Relaxed structures from a DFT study of an adatom of O on free-standing monolayer GeS (puckered)

They can include metastable forms and reference structures, such as a clean host or a free molecule. Learned potentials proposed many of the starting structures, and made any amorphous part.

A slab (Ge50OS50), relaxed in HSE06:
101
Lattice="17.7165 0 0 0 23.2662 0 0 0 19" pbc="T T F"
Ge 14.266 22.375 7.453
Ge 0.036 22.647 7.905
O 14.794 0.642 8.246
S 16.066 21.018 8.426
Ge 3.552 23.069 8.363
S 15.872 3.417 8.484
Ge 7.125 23.17 8.531
S 1.725 3.169 8.635
Ge 3.59 4.716 8.607
Ge 0.057 4.92 8.613
Ge 0.065 18.334 8.577
Ge 14.144 18.375 8.593
Ge 10.733 23.186 8.566
Ge 7.094 4.631 8.671
Ge 10.565 4.681 8.691
Ge 13.972 4.919 8.654
Ge 3.584 18.38 8.673
Ge 7.102 18.465 8.734
Ge 10.632 18.486 8.728
S 1.874 21.346 8.661
S 5.296 3.025 8.831
S 5.347 21.548 8.82
S 8.85 3.012 8.933
S 12.395 3.134 8.946
Ge 3.541 9.297 8.898
Ge 7.045 9.307 8.907
Ge 10.574 9.343 8.907
Ge 14.14 9.34 8.884
Ge 17.709 9.314 8.874
Ge 0.007 13.856 8.862
Ge 3.56 13.864 8.908
Ge 7.085 13.865 8.922
Ge 10.606 13.865 8.909
Ge 14.156 13.858 8.866
S 12.429 21.515 8.866
S 8.907 21.597 8.883
S 15.95 16.805 8.972
S 1.758 7.687 9.138
S 8.817 7.705 9.138
S 12.356 7.741 9.143
S 15.918 7.709 9.113
S 1.839 16.764 9.07
S 5.363 16.839 9.127
S 12.359 16.824 9.062
S 8.866 16.891 9.139
S 5.291 7.669 9.156
S 1.78 12.262 9.213
S 5.321 12.258 9.243
S 12.38 12.261 9.225
S 15.937 12.263 9.2
S 8.843 12.257 9.252
Ge 15.508 1.487 9.593
S 17.52 0.519 10.048
S 3.377 0.652 10.607
S 7.034 0.632 10.814
S 10.708 0.671 10.84
Ge 1.511 2.192 10.785
S 0.03 19.193 10.827
S 14.212 19.205 10.833
Ge 15.975 20.833 10.828
S 3.558 19.274 10.91
S 3.499 5.207 10.959
S 7.053 5.238 11.001
S 10.58 5.333 11.013
S 14.134 5.337 11.006
S 17.686 5.26 10.967
S 7.1 19.349 10.966
S 10.668 19.325 10.98
Ge 1.758 20.85 11.027
Ge 5.206 2.21 11.08
S 14.177 14.631 11.135
S 17.714 14.618 11.136
Ge 8.869 2.184 11.196
S 3.527 9.941 11.212
S 7.064 9.936 11.229
S 17.703 9.948 11.188
S 10.606 9.953 11.23
S 14.161 9.955 11.202
S 3.563 14.59 11.198
S 7.1 14.613 11.207
S 10.628 14.62 11.189
Ge 5.303 20.934 11.152
Ge 12.51 20.899 11.162
Ge 8.901 20.963 11.197
Ge 12.329 2.531 11.267
Ge 15.952 16.26 11.32
S 14.403 1.393 11.446
Ge 1.757 6.826 11.383
Ge 5.27 6.8 11.395
Ge 8.788 6.882 11.391
Ge 12.352 6.926 11.405
Ge 15.934 6.897 11.369
Ge 1.788 16.216 11.398
Ge 12.404 16.248 11.387
Ge 5.299 11.547 11.537
Ge 1.761 11.555 11.507
Ge 8.828 11.553 11.547
Ge 12.385 11.562 11.522
Ge 15.938 11.566 11.497
Ge 5.325 16.221 11.45
Ge 8.865 16.243 11.453

A slab (Ge50OS50), relaxed in HSE06:
101
Lattice="17.7165 0 0 0 23.2662 0 0 0 19" pbc="T T F"
Ge 17.684 18.279 7.656
Ge 3.542 9.237 7.789
Ge 7.095 9.245 7.805
Ge 17.695 9.244 7.802
Ge 10.625 9.258 7.83
Ge 14.156 9.258 7.831
Ge 3.56 13.799 7.752
Ge 7.063 13.804 7.777
Ge 10.587 13.895 7.838
Ge 17.704 13.874 7.793
Ge 3.526 18.422 7.775
Ge 3.591 0.044 7.925
Ge 3.582 4.616 7.854
Ge 7.127 4.572 7.872
Ge 10.635 4.583 7.903
Ge 14.116 4.655 7.908
Ge 17.713 4.665 7.902
Ge 14.129 13.941 7.861
Ge 10.584 18.531 7.925
Ge 7.055 18.57 7.896
S 1.849 16.73 7.956
S 1.733 21.654 8.04
Ge 7.208 23.25 7.952
Ge 17.551 23.223 7.969
S 1.757 7.632 8.103
S 5.319 7.629 8.096
S 8.865 7.636 8.121
S 15.926 7.634 8.139
S 1.757 12.229 8.053
S 5.318 12.169 8.062
S 8.839 12.228 8.098
S 12.372 12.301 8.143
S 15.905 12.303 8.112
S 15.871 16.792 8.091
S 12.325 16.897 8.142
Ge 14.129 18.571 8.129
Ge 10.799 23.153 8.118
S 1.785 3.042 8.224
S 5.335 2.978 8.194
S 8.882 2.967 8.248
S 15.914 3.079 8.233
S 12.393 7.647 8.152
S 5.303 16.931 8.168
S 8.779 16.938 8.162
S 5.34 21.689 8.175
S 12.403 3.002 8.284
S 8.938 21.617 8.321
Ge 14.286 23.152 8.341
S 12.527 21.562 8.611
S 16.103 21.703 9.003
S 0.01 18.882 9.92
Ge 1.563 20.408 9.913
S 3.548 14.479 10.049
S 7.088 5.346 10.142
S 3.559 5.369 10.129
S 3.528 9.931 10.083
S 7.08 9.924 10.106
S 10.616 9.963 10.125
S 14.16 9.982 10.117
S 17.7 9.966 10.086
S 0.022 14.549 10.083
S 7.043 14.515 10.078
S 10.563 14.577 10.119
S 3.553 0.698 10.215
S 7.107 0.673 10.248
S 0.018 0.997 10.199
S 0.008 5.382 10.179
S 10.619 5.371 10.176
S 14.161 5.386 10.195
S 14.136 14.627 10.161
S 10.533 19.128 10.249
S 3.509 19.326 10.16
S 7.005 19.304 10.195
Ge 1.794 16.147 10.301
S 10.649 0.729 10.371
Ge 1.796 6.998 10.411
Ge 5.335 6.978 10.403
Ge 8.843 6.976 10.428
Ge 15.94 7.004 10.449
Ge 5.306 11.534 10.373
Ge 1.768 11.567 10.36
Ge 8.832 11.561 10.403
Ge 12.378 11.59 10.428
Ge 15.936 11.593 10.399
Ge 5.278 16.072 10.44
Ge 8.795 16.145 10.44
Ge 15.953 16.193 10.401
Ge 12.352 16.27 10.446
S 14.114 18.895 10.426
S 14.176 0.907 10.506
Ge 5.354 2.293 10.498
Ge 1.931 2.46 10.532
Ge 12.373 6.997 10.461
Ge 5.314 20.987 10.461
Ge 8.861 2.311 10.566
Ge 12.327 2.443 10.626
Ge 15.896 2.587 10.565
Ge 8.874 20.805 10.587
Ge 12.486 20.488 10.823
O 1.049 21.48 11.195
Ge 17.05 22.073 11.344

A slab (Ge50OS50), relaxed in HSE06:
101
Lattice="17.7165 0 0 0 23.2662 0 0 0 19" pbc="T T F"
Ge 14.273 22.374 7.457
Ge 0.041 22.649 7.909
O 14.802 0.644 8.242
S 15.879 3.424 8.443
S 16.072 21.022 8.442
Ge 3.559 23.072 8.357
Ge 7.132 23.17 8.52
S 1.732 3.177 8.594
Ge 7.102 4.64 8.617
Ge 3.598 4.724 8.554
Ge 10.574 4.69 8.636
Ge 0.064 4.928 8.561
Ge 13.98 4.929 8.602
Ge 0.071 18.352 8.619
Ge 14.152 18.389 8.635
Ge 10.74 23.186 8.555
Ge 3.591 18.398 8.712
S 1.88 21.354 8.678
S 5.304 3.035 8.786
Ge 0 9.341 8.842
Ge 7.109 18.481 8.771
Ge 10.639 18.501 8.766
S 5.353 21.554 8.832
S 8.859 3.022 8.887
S 12.404 3.144 8.905
Ge 3.547 9.324 8.865
Ge 7.052 9.334 8.873
Ge 10.582 9.371 8.874
Ge 14.148 9.367 8.851
Ge 0.014 13.887 8.888
Ge 3.567 13.894 8.932
Ge 7.092 13.895 8.946
Ge 10.613 13.895 8.933
Ge 14.163 13.888 8.891
S 12.437 21.519 8.877
S 8.914 21.602 8.892
S 15.958 16.822 9.017
S 1.765 7.711 9.089
S 5.298 7.693 9.105
S 8.824 7.73 9.087
S 15.926 7.734 9.066
S 12.364 7.766 9.092
S 1.846 16.784 9.113
S 12.365 16.841 9.106
S 1.788 12.289 9.221
S 5.328 12.285 9.25
S 12.387 12.289 9.233
S 15.944 12.291 9.208
S 5.369 16.858 9.169
S 8.873 16.909 9.181
S 8.85 12.283 9.258
Ge 15.517 1.507 9.576
S 17.529 0.542 10.041
S 3.387 0.68 10.591
S 7.044 0.661 10.793
S 10.717 0.7 10.819
Ge 1.521 2.223 10.755
Ge 15.98 20.861 10.846
S 3.506 5.225 10.904
S 7.061 5.256 10.944
S 17.694 5.28 10.913
S 0.036 19.221 10.864
S 14.219 19.229 10.871
S 3.564 19.3 10.945
Ge 5.217 2.243 11.044
S 10.587 5.353 10.955
S 14.141 5.358 10.951
S 10.675 19.35 11.013
S 7.107 19.375 10.999
Ge 1.765 20.878 11.049
Ge 8.879 2.217 11.159
Ge 12.335 2.565 11.232
S 3.534 9.943 11.187
S 7.071 9.938 11.202
S 10.612 9.955 11.204
S 14.168 9.957 11.177
S 17.71 9.95 11.164
S 0.006 14.627 11.17
S 3.57 14.6 11.23
S 7.106 14.622 11.238
S 10.634 14.628 11.221
S 14.184 14.639 11.169
Ge 12.516 20.926 11.18
Ge 5.311 20.962 11.17
Ge 8.908 20.992 11.214
Ge 1.765 6.844 11.331
Ge 5.278 6.817 11.341
Ge 8.795 6.9 11.337
Ge 15.941 6.916 11.318
S 14.415 1.434 11.432
Ge 12.359 6.945 11.351
Ge 1.795 16.225 11.438
Ge 12.41 16.255 11.428
Ge 15.959 16.267 11.363
Ge 5.306 11.545 11.533
Ge 8.835 11.55 11.543
Ge 1.769 11.552 11.505
Ge 12.392 11.559 11.519
Ge 15.946 11.564 11.496
Ge 5.332 16.23 11.489
Ge 8.871 16.251 11.492

A slab (Ge50OS50, charge -1, net moment 1 μB), relaxed in HSE06:
101
Lattice="17.7165 0 0 0 23.2662 0 0 0 19" pbc="T T F"
O 15.945 0.557 7.272
Ge 14.429 22.972 7.77
Ge 17.459 22.972 7.771
S 15.946 3.387 8.483
Ge 7.086 4.643 8.54
Ge 3.637 4.723 8.499
Ge 10.537 4.723 8.497
Ge 0.113 4.907 8.463
Ge 14.062 4.907 8.462
Ge 3.507 22.741 8.516
Ge 10.668 22.741 8.516
S 1.801 3.184 8.591
S 12.373 3.184 8.589
S 15.944 21.206 8.61
S 5.326 3.032 8.749
S 8.847 3.032 8.747
Ge 7.087 22.896 8.652
Ge 0.013 9.379 8.882
Ge 3.564 9.39 8.921
Ge 7.087 9.394 8.938
Ge 10.61 9.39 8.921
Ge 14.161 9.379 8.882
Ge 0.037 18.481 8.896
Ge 14.136 18.48 8.896
S 15.945 7.75 9.04
S 1.886 21.175 9.049
S 1.788 7.76 9.078
S 5.326 7.763 9.104
S 8.848 7.763 9.104
S 12.386 7.76 9.077
Ge 0.005 13.935 9.06
Ge 3.544 13.934 9.12
Ge 10.629 13.934 9.12
Ge 14.169 13.936 9.06
Ge 7.087 18.355 9.067
Ge 3.588 18.465 9.065
Ge 10.585 18.464 9.065
S 12.288 21.175 9.052
Ge 7.087 13.931 9.155
S 5.36 21.339 9.155
S 8.814 21.339 9.155
S 1.768 12.308 9.349
S 12.406 12.309 9.349
S 15.945 12.316 9.322
S 1.8 16.864 9.344
S 12.373 16.863 9.344
S 15.945 16.887 9.252
S 5.308 12.306 9.38
S 8.866 12.306 9.38
S 5.329 16.772 9.437
S 8.844 16.771 9.437
S 14.2 0.712 10.201
S 17.69 0.711 10.201
Ge 15.945 2.108 10.393
S 3.48 0.676 10.643
S 10.695 0.677 10.642
S 7.087 0.68 10.812
Ge 1.713 2.271 10.816
Ge 12.461 2.272 10.814
S 0.01 5.284 10.82
S 14.164 5.284 10.819
S 3.55 5.27 10.852
S 7.087 5.258 10.878
S 10.624 5.27 10.85
Ge 5.263 2.244 11.026
Ge 8.911 2.244 11.025
Ge 15.944 20.999 10.996
S 14.211 19.294 11.134
S 17.679 19.295 11.133
S 14.183 9.912 11.216
S 17.707 9.912 11.216
Ge 1.791 6.849 11.295
Ge 5.322 6.833 11.315
Ge 8.852 6.832 11.314
Ge 12.383 6.848 11.294
Ge 15.945 6.86 11.255
S 3.533 9.922 11.259
S 7.087 9.935 11.278
S 10.64 9.922 11.258
S 14.192 14.619 11.346
S 17.698 14.619 11.346
S 7.087 19.181 11.331
Ge 1.82 20.849 11.335
Ge 12.353 20.847 11.338
S 3.512 14.565 11.428
S 10.661 14.565 11.429
S 3.586 19.142 11.353
S 10.587 19.14 11.353
S 7.087 14.497 11.474
Ge 5.319 20.8 11.501
Ge 8.855 20.8 11.501
Ge 1.757 11.519 11.603
Ge 5.306 11.528 11.637
Ge 8.868 11.528 11.637
Ge 12.417 11.519 11.603
Ge 15.945 11.522 11.577
Ge 1.758 16.229 11.639
Ge 12.415 16.229 11.639
Ge 15.945 16.282 11.558
Ge 5.318 16.146 11.728
Ge 8.855 16.146 11.728

A slab (Ge50OS50, charge -1, net moment 1 μB), relaxed in HSE06:
101
Lattice="17.7165 0 0 0 23.2662 0 0 0 19" pbc="T T F"
Ge 14.282 22.389 7.476
Ge 0.037 22.693 7.961
O 14.808 0.643 8.284
S 16.079 21.023 8.431
Ge 3.555 23.107 8.383
Ge 7.132 23.208 8.545
S 15.879 3.441 8.584
Ge 0.065 18.349 8.567
Ge 3.582 18.396 8.648
Ge 14.157 18.389 8.583
S 1.887 21.368 8.65
Ge 10.743 23.222 8.589
S 1.725 3.157 8.69
Ge 7.098 4.638 8.712
Ge 3.553 4.729 8.656
Ge 10.601 4.696 8.746
Ge 0.069 4.957 8.679
Ge 13.987 4.951 8.723
Ge 7.114 18.479 8.697
Ge 10.651 18.5 8.703
S 5.359 21.577 8.796
S 5.289 3.043 8.86
Ge 3.519 9.302 8.91
Ge 7.057 9.293 8.916
Ge 10.605 9.345 8.929
Ge 14.168 9.367 8.916
Ge 17.683 9.352 8.904
Ge 3.549 13.865 8.887
Ge 7.099 13.861 8.896
Ge 10.636 13.869 8.89
Ge 14.174 13.877 8.86
Ge 17.709 13.871 8.854
S 15.956 16.802 8.946
S 12.429 21.525 8.854
S 8.912 21.625 8.859
S 8.86 3.024 8.962
S 12.405 3.135 9.007
S 1.845 16.768 9.029
S 12.368 16.825 9.024
S 15.923 7.69 9.133
S 5.371 16.853 9.07
S 8.877 16.901 9.085
S 1.749 7.694 9.159
S 5.29 7.671 9.168
S 8.83 7.698 9.159
S 12.373 7.737 9.173
S 15.941 12.248 9.186
S 1.777 12.26 9.195
S 5.327 12.264 9.217
S 8.857 12.258 9.228
S 12.397 12.254 9.209
Ge 15.511 1.485 9.647
S 17.531 0.508 10.12
S 3.402 0.627 10.641
S 7.038 0.619 10.837
Ge 1.558 2.188 10.839
S 0.049 19.201 10.813
S 14.212 19.207 10.82
Ge 15.986 20.829 10.828
S 10.698 0.652 10.871
S 3.576 19.271 10.884
S 7.107 19.345 10.931
S 3.504 5.203 11.007
S 7.053 5.229 11.04
S 17.707 5.291 11.027
S 10.666 19.326 10.953
Ge 1.794 20.864 11.008
Ge 5.211 2.229 11.098
S 10.582 5.333 11.065
S 14.138 5.361 11.07
S 0.008 14.641 11.119
S 14.18 14.656 11.122
Ge 12.498 20.903 11.145
Ge 5.323 20.96 11.118
Ge 8.861 2.193 11.212
S 7.068 9.941 11.23
S 3.536 9.956 11.217
S 10.607 9.967 11.243
S 14.17 9.984 11.228
S 17.709 9.981 11.212
S 3.576 14.604 11.168
S 7.106 14.628 11.172
S 10.63 14.634 11.161
Ge 8.889 20.984 11.165
Ge 12.315 2.505 11.313
Ge 15.962 16.277 11.295
Ge 5.278 6.821 11.405
Ge 1.79 6.859 11.408
Ge 8.781 6.893 11.409
Ge 12.344 6.944 11.436
Ge 15.947 6.922 11.396
Ge 1.817 16.241 11.358
Ge 5.34 16.259 11.392
Ge 8.86 16.276 11.398
Ge 12.39 16.27 11.352
S 14.379 1.35 11.492
Ge 1.786 11.586 11.495
Ge 5.314 11.576 11.512
Ge 8.822 11.578 11.524
Ge 12.377 11.587 11.512
Ge 15.946 11.599 11.495

A slab (Ge50OS50, charge -1, net moment 1 μB), relaxed in HSE06:
101
Lattice="17.7165 0 0 0 23.2662 0 0 0 19" pbc="T T F"
Ge 14.294 22.519 7.511
Ge 17.708 22.799 8.039
S 15.939 3.525 8.197
Ge 0.073 4.945 8.337
Ge 3.539 23.07 8.326
O 14.911 0.691 8.354
Ge 3.555 4.642 8.431
Ge 13.99 4.829 8.448
S 16.061 21.073 8.445
S 1.705 3.11 8.512
Ge 7.135 4.577 8.543
Ge 7.097 23.151 8.486
Ge 10.698 4.519 8.612
Ge 0.06 18.433 8.567
Ge 3.579 18.426 8.631
Ge 14.138 18.493 8.612
S 1.852 21.381 8.639
Ge 10.693 23.187 8.568
S 5.308 3.001 8.719
Ge 0.008 9.368 8.706
Ge 3.574 9.355 8.746
Ge 14.146 9.364 8.73
Ge 7.096 18.49 8.687
Ge 10.625 18.551 8.712
Ge 7.092 9.314 8.76
Ge 10.611 9.347 8.777
Ge 0.01 13.932 8.777
Ge 3.573 13.928 8.819
Ge 7.107 13.926 8.839
Ge 10.622 13.935 8.837
Ge 14.162 13.937 8.793
S 5.331 21.53 8.779
S 8.871 21.574 8.842
S 8.873 2.948 8.871
S 15.937 7.757 8.923
S 15.941 16.9 8.94
S 12.41 21.547 8.853
S 12.482 2.98 8.983
S 5.316 7.706 8.98
S 8.858 7.706 8.993
S 1.789 7.769 8.958
S 12.384 7.758 9.01
S 1.829 16.816 9.008
S 5.354 16.858 9.049
S 12.364 16.902 9.032
S 1.786 12.328 9.09
S 5.34 12.316 9.124
S 8.866 12.315 9.146
S 12.395 12.329 9.123
S 15.942 12.336 9.088
S 8.869 16.922 9.075
Ge 15.407 1.591 9.811
S 17.539 0.5 10.216
S 3.384 0.666 10.554
Ge 1.493 2.201 10.712
S 17.704 5.315 10.728
S 6.99 0.629 10.76
S 3.505 5.243 10.766
S 7.074 5.254 10.849
S 14.202 5.336 10.805
S 0.039 19.24 10.82
Ge 15.98 20.913 10.833
S 10.585 0.592 10.861
S 10.632 5.31 10.893
S 3.554 19.274 10.871
S 7.077 19.325 10.925
S 14.199 19.284 10.856
Ge 5.184 2.228 10.983
S -0.001 9.987 11.029
S 10.642 19.349 10.961
Ge 1.772 20.896 10.991
Ge 8.816 2.175 11.144
S 3.551 9.985 11.065
S 7.088 9.956 11.08
S 10.629 9.977 11.097
S 14.183 9.986 11.053
S 3.565 14.614 11.115
S 7.107 14.642 11.13
S -0.001 14.663 11.058
S 10.636 14.659 11.124
S 14.184 14.681 11.069
Ge 5.294 20.925 11.106
Ge 12.483 20.993 11.15
Ge 5.278 6.814 11.209
Ge 1.759 6.853 11.188
Ge 8.842 6.862 11.24
Ge 15.963 6.91 11.177
Ge 8.865 20.958 11.157
Ge 12.421 6.885 11.259
Ge 1.795 16.254 11.322
Ge 12.406 16.295 11.338
Ge 15.957 16.312 11.266
Ge 12.334 2.269 11.353
Ge 1.773 11.584 11.369
Ge 5.329 11.573 11.403
Ge 8.85 11.566 11.424
Ge 12.408 11.578 11.401
Ge 15.952 11.593 11.369
Ge 5.327 16.247 11.365
Ge 8.866 16.279 11.38
S 14.081 0.74 11.489

A slab (Ge50OS50, charge -2), relaxed in HSE06:
101
Lattice="17.7165 0 0 0 23.2662 0 0 0 19" pbc="T T F"
Ge 14.316 22.655 7.504
S 15.984 3.52 8.012
Ge 0.001 22.894 8.006
Ge 0.089 4.949 8.205
Ge 3.566 23.054 8.208
Ge 3.583 4.64 8.328
O 14.94 0.765 8.419
S 1.744 3.12 8.414
Ge 13.99 4.695 8.356
Ge 3.531 18.375 8.443
S 16.074 21.169 8.416
Ge 7.134 23.073 8.418
Ge 7.177 4.562 8.468
Ge 7.043 18.366 8.458
Ge 0.021 18.49 8.474
S 1.858 21.403 8.514
Ge 10.617 23.139 8.489
S 5.342 3.007 8.629
Ge 10.787 4.386 8.585
Ge 14.137 9.334 8.633
Ge -0.001 9.352 8.591
Ge 3.576 9.355 8.634
Ge 3.534 13.883 8.642
Ge 17.684 13.92 8.641
Ge 10.551 18.513 8.641
S 5.34 21.489 8.646
Ge 7.131 9.3 8.653
Ge 10.636 9.313 8.679
Ge 7.078 13.919 8.672
Ge 10.635 13.986 8.724
Ge 14.157 13.969 8.698
Ge 14.095 18.704 8.674
S 8.883 2.907 8.823
S 15.933 7.739 8.812
S 1.793 7.768 8.845
S 1.767 16.795 8.828
S 5.276 16.764 8.827
S 8.794 16.766 8.798
S 8.867 21.478 8.795
S 12.402 21.614 8.777
S 5.337 7.717 8.875
S 8.889 7.679 8.919
S 12.395 7.718 8.93
S 1.734 12.299 8.935
S 5.31 12.27 8.938
S 12.403 16.971 8.945
S 15.871 17.027 8.886
S 12.52 2.82 8.991
S 8.883 12.347 8.992
S 15.914 12.326 8.969
S 12.397 12.359 9.017
Ge 15.362 1.723 9.886
S 17.615 0.545 10.175
S 3.43 0.648 10.435
Ge 1.553 2.194 10.622
S -0.001 5.305 10.615
S 6.979 0.591 10.686
S 3.529 5.265 10.662
S 14.233 5.296 10.708
S 0.074 19.248 10.721
S 3.536 19.207 10.683
S 7.002 19.157 10.71
S 10.493 0.506 10.816
S 7.094 5.258 10.769
S 10.671 5.253 10.845
Ge 16.057 21.018 10.81
Ge 5.198 2.2 10.883
S 3.541 9.993 10.942
S 14.175 9.989 10.947
S 17.702 9.977 10.909
S 3.515 14.564 10.928
S 7.057 14.602 10.947
S 17.681 14.672 10.91
S 10.498 19.042 10.881
S 14.205 19.52 10.918
Ge 5.301 20.801 10.946
Ge 1.81 20.88 10.855
S 7.1 9.991 10.951
S 10.632 10.004 10.98
S 10.618 14.724 10.997
S 14.178 14.71 10.963
Ge 8.777 2.145 11.086
Ge 1.76 6.849 11.072
Ge 5.297 6.83 11.103
Ge 15.972 6.883 11.066
Ge 1.775 16.243 11.137
Ge 8.807 16.34 11.137
Ge 8.86 20.681 11.094
Ge 12.528 21.389 11.142
Ge 8.888 6.827 11.163
Ge 12.462 6.83 11.176
Ge 1.75 11.586 11.22
Ge 5.319 11.604 11.227
Ge 15.944 11.591 11.245
Ge 5.281 16.196 11.155
Ge 15.941 16.339 11.172
Ge 12.392 16.355 11.23
Ge 8.858 11.611 11.269
Ge 12.411 11.598 11.282
Ge 12.396 1.875 11.375
S 13.909 0.087 11.496

A slab (Ge50OS50, charge -2), relaxed in HSE06:
101
Lattice="17.7165 0 0 0 23.2662 0 0 0 19" pbc="T T F"
O 15.942 0.65 7.279
Ge 14.421 23.092 7.796
Ge 17.468 23.097 7.791
Ge 3.507 22.759 8.437
Ge 10.665 22.758 8.434
S 15.947 21.232 8.542
Ge 7.087 4.684 8.614
Ge 3.578 4.753 8.591
Ge 10.596 4.751 8.592
Ge 0.03 4.904 8.593
Ge 14.142 4.904 8.594
Ge 7.086 22.938 8.597
S 1.767 3.213 8.691
S 12.407 3.211 8.693
S 15.945 3.378 8.691
S 5.311 3.082 8.784
S 8.862 3.08 8.786
Ge 0.034 18.542 8.829
Ge 14.14 18.543 8.826
S 1.925 21.132 8.914
S 12.249 21.129 8.904
Ge 0.008 9.431 8.987
Ge 3.561 9.436 9.022
Ge 7.087 9.43 9.04
Ge 10.612 9.435 9.022
Ge 14.165 9.431 8.987
Ge 7.086 18.363 9.025
Ge 3.599 18.51 9.013
Ge 10.574 18.513 9.009
Ge 0.005 13.99 9.094
Ge 14.167 13.989 9.091
S 5.373 21.361 9.064
S 8.799 21.359 9.061
S 1.787 7.824 9.188
S 5.323 7.808 9.216
S 8.85 7.808 9.216
S 12.386 7.824 9.188
S 15.945 7.816 9.165
Ge 3.544 13.985 9.16
Ge 7.086 13.986 9.204
Ge 10.628 13.985 9.157
S 15.945 16.934 9.2
S 1.806 16.915 9.294
S 12.367 16.917 9.289
S 1.767 12.366 9.412
S 5.307 12.361 9.444
S 8.865 12.361 9.443
S 12.406 12.366 9.411
S 15.945 12.379 9.385
S 5.333 16.789 9.425
S 8.84 16.791 9.423
S 14.236 0.667 10.194
S 17.654 0.67 10.191
S 3.481 0.629 10.588
S 10.694 0.624 10.587
S 7.087 0.673 10.774
Ge 15.945 2.169 10.819
Ge 1.642 2.154 10.86
Ge 12.531 2.151 10.862
S 3.541 5.301 10.947
S 10.633 5.301 10.947
Ge 15.946 21.084 10.898
Ge 5.233 2.203 11.022
Ge 8.942 2.2 11.023
S 7.087 5.269 10.957
S 0.014 5.363 10.97
S 14.159 5.362 10.97
S 14.204 19.348 11.052
S 17.685 19.347 11.055
Ge 1.812 20.913 11.206
Ge 12.363 20.915 11.197
S 14.182 10.001 11.318
S 17.707 10.002 11.318
S 3.592 19.197 11.292
S 7.088 19.229 11.269
S 10.583 19.2 11.288
Ge 5.319 6.838 11.411
Ge 8.854 6.838 11.411
Ge 1.794 6.897 11.404
Ge 12.379 6.897 11.404
Ge 15.945 6.917 11.394
S 3.534 10.004 11.353
S 7.087 10.011 11.37
S 10.639 10.004 11.352
S 10.668 14.657 11.45
S 14.19 14.728 11.355
S 17.698 14.726 11.357
Ge 5.322 20.854 11.413
Ge 8.852 20.855 11.411
S 7.087 14.566 11.514
S 3.504 14.655 11.453
Ge 15.944 16.401 11.512
Ge 15.944 11.613 11.649
Ge 1.76 16.344 11.598
Ge 12.412 16.347 11.593
Ge 1.759 11.605 11.674
Ge 5.306 11.608 11.705
Ge 8.867 11.608 11.705
Ge 12.413 11.606 11.673
Ge 5.32 16.228 11.721
Ge 8.852 16.23 11.719

A slab (Ge50OS50, charge +2), relaxed in r2SCAN+rVV10:
101
Lattice="17.6653 0 0 0 23.0312 0 0 0 19" pbc="T T F"
S 12.338 16.949 7.525
Ge 14.133 13.643 7.589
Ge 0.038 13.665 7.648
Ge 0.011 18.16 7.553
Ge 3.602 13.673 7.673
Ge 3.474 18.316 7.689
Ge 10.426 18.646 7.742
Ge 3.565 9.134 7.836
Ge 17.648 9.117 7.835
Ge 7.099 13.785 7.762
Ge 10.626 13.794 7.762
Ge 6.914 18.55 7.775
Ge 3.542 4.563 7.945
Ge 7.107 9.125 7.861
Ge 10.581 9.101 7.884
Ge 14.097 9.091 7.854
S 1.834 16.587 7.857
S 15.859 16.608 7.909
Ge 3.466 0.119 7.967
Ge 7.064 0.067 7.962
Ge 7.087 4.473 7.969
Ge 10.577 4.488 8.003
Ge 14.043 4.579 8.008
Ge 17.624 4.616 8.001
S 1.807 12.077 8.008
S 15.874 12.104 8.033
S 8.739 16.959 7.977
Ge 17.413 23 8.049
S 5.4 12.114 8.071
S 12.322 12.167 8.093
S 5.267 16.829 8.06
Ge 14.259 18.41 8.109
S 1.639 21.453 8.052
S 1.77 7.547 8.203
S 5.336 7.54 8.205
S 8.835 7.502 8.229
S 12.336 7.508 8.238
S 15.875 7.517 8.224
S 8.912 12.264 8.207
S 5.214 21.511 8.159
Ge 10.742 22.913 8.167
S 8.838 2.848 8.349
S 5.277 2.902 8.296
S 1.74 2.999 8.333
S 8.829 21.431 8.261
S 12.34 2.914 8.4
S 15.836 3.015 8.355
Ge 14.209 22.921 8.437
S 12.472 21.213 8.612
S 15.971 21.457 9.114
Ge 12.53 16.154 9.601
S 0.048 14.37 9.946
S 14.09 14.561 9.914
S 17.572 18.669 9.854
Ge 1.481 20.195 9.916
S 3.579 14.391 9.972
S 7.117 14.572 10.043
S 3.568 9.896 10.124
S 14.113 9.878 10.145
S 17.657 9.903 10.121
S 10.726 14.935 10.138
S 10.392 18.952 10.133
S 3.423 19.101 10.115
S 6.894 19.156 10.122
S 3.542 5.3 10.235
S 7.113 9.896 10.164
S 10.605 9.868 10.189
Ge 1.805 16.008 10.215
Ge 16.034 16.039 10.241
S 3.465 0.648 10.295
S 7.025 0.581 10.303
S 17.643 0.969 10.298
S 7.055 5.224 10.253
S 10.566 5.257 10.292
S 14.099 5.298 10.307
S 17.661 5.318 10.291
Ge 8.713 16.379 10.311
S 10.59 0.594 10.446
Ge 1.792 11.507 10.361
Ge 5.338 11.508 10.408
Ge 12.358 11.471 10.441
Ge 15.884 11.487 10.383
Ge 5.254 16.045 10.369
Ge 5.164 20.822 10.446
Ge 1.787 6.932 10.53
Ge 5.331 6.883 10.527
Ge 8.863 11.471 10.524
S 13.57 17.982 10.47
Ge 8.704 20.682 10.529
S 14.081 0.829 10.621
Ge 5.281 2.224 10.608
Ge 8.8 6.854 10.555
Ge 12.31 6.89 10.576
Ge 15.874 6.925 10.562
Ge 8.797 2.198 10.665
Ge 1.882 2.44 10.654
Ge 12.237 2.362 10.743
Ge 15.8 2.539 10.693
Ge 12.293 20.203 10.757
O 1.014 21.222 11.246
Ge 16.989 21.861 11.475
